Computed properties of Mo2AsPO (P2/m)

This crystal was derived from Mo2As2O (R-3m; itself a randomly generated crystal) by making a 1 + 1 superlattice of As and P (11-20) planes (on the ordered crystal's own axes).

We optimised the atoms and lattice with plane-wave PBEsol in VASP, keeping the symmetry. For comparison we relaxed it with LDA (Quantum ESPRESSO).

Computing times, on virtual CPUs of a shared server
Method | k-points | One run
PBEsol (VASP) | 8×5×5 | not given
LDA (Quantum ESPRESSO) | 8×5×5 | 1.8 min on 8 CPUs
r2SCAN (GPAW) | 8×5×5 | not given
One run is the wall time to compute the 10-atom cell from scratch, at fixed geometry with those k-points, plus any analysis of its bands, orbitals and charges, which differs between methods.

The cell's proportions changed by 61% as it relaxed. A machine-learned potential finds that this structure, once disturbed, distorts and gains at least 118 meV per atom. The density of states is a broadened average over interpolated bands, and can be 20% or more from the value at the Fermi level itself. The formation energy's elemental references include orthorhombic P.

The crystal is monoclinic (P2/m). Its primitive cell in POSCAR format:
Mo2AsPO
1.0
0 0 3.1174
6.9625 -0.5402 0
-3.244 8.0341 0
O P As Mo
2 2 2 4
Direct
0 0.5 0.5
0.5 0.5 0
0 0.1633 0.6416
0 0.8367 0.3584
0.5 0.1775 0.147
0.5 0.8225 0.853
0 0.2022 0.3734
0.5 0.2033 0.8572
0 0.7978 0.6266
0.5 0.7967 0.1428

Property | PBEsol | LDA
Formation energy (eV/atom) | −0.553 | −0.625
Volume per atom (Å³) | 16.89 | 16.53
Density of states within 0.4 eV of E_F (states/eV per atom) | 0.65 | 0.63

It has no band gap in PBEsol, and the states at the Fermi level are mainly Mo d. Local-orbital BLYP in the program SIESTA has no result, as it relaxes the crystal to another structure. The machine-learned potential SevenNet-l3i5 has no result, as it relaxes the crystal to another structure.